Relaxed crystal structures

Ca3ZnO (Pm-3m), relaxed in r2SCAN+rVV10:
{"group": "Pm-3m", "cell": {"a": 4.785}, "sites": [["Ca", "3c", 0, 0.5, 0.5], ["Zn", "1a", 0, 0, 0], ["O", "1b", 0.5, 0.5, 0.5]]}

Ca2Ni2Zn (Immm), relaxed in r2SCAN+rVV10:
{"group": "Immm", "cell": {"a": 4.109, "b": 5.22, "c": 8.695}, "sites": [["Ca", "4i", 0, 0, 0.3025], ["Ni", "4g", 0, 0.258, 0], ["Zn", "2b", 0, 0.5, 0.5]]}

CaZn2 (Imma), relaxed in r2SCAN+rVV10:
{"group": "Imma", "cell": {"a": 4.518, "b": 7.293, "c": 7.39}, "sites": [["Ca", "4e", 0, 0.25, 0.0527], ["Zn", "8h", 0, 0.0642, 0.6634]]}

Zn (P63/mmc), relaxed in r2SCAN+rVV10:
{"group": "P6_3/mmc", "cell": {"a": 2.616, "c": 4.75}, "sites": [["Zn", "2c", "1/3", "2/3", 0.25]]}

CaCuO2 (P4/mmm), relaxed in r2SCAN+rVV10:
{"group": "P4/mmm", "cell": {"a": 3.828, "c": 3.14}, "sites": [["Ca", "1a", 0, 0, 0], ["Cu", "1d", 0.5, 0.5, 0.5], ["O", "2e", 0, 0.5, 0.5]]}

CaNi4Zn (P-6m2), relaxed in r2SCAN+rVV10:
{"group": "P-6m2", "cell": {"a": 4.942, "c": 3.888}, "sites": [["Ca", "1a", 0, 0, 0], ["Ni", "1c", "1/3", "2/3", 0], ["Ni", "3k", 0.498, 0.502, 0.5], ["Zn", "1e", "2/3", "1/3", 0]]}

CaNi4Zn (Cmmm), relaxed in r2SCAN+rVV10:
{"group": "Cmmm", "cell": {"a": 4.832, "b": 8.645, "c": 3.934}, "sites": [["Ca", "2a", 0, 0, 0], ["Ni", "4i", 0, 0.3178, 0], ["Ni", "4f", 0.25, 0.25, 0.5], ["Zn", "2c", 0.5, 0, 0.5]]}

Ca6Sn2O (Fm-3m), relaxed in r2SCAN+rVV10:
{"group": "Fm-3m", "cell": {"a": 9.79}, "sites": [["Ca", "24e", 0.2443, 0, 0], ["Sn", "8c", 0.25, 0.25, 0.25], ["O", "4a", 0, 0, 0]]}
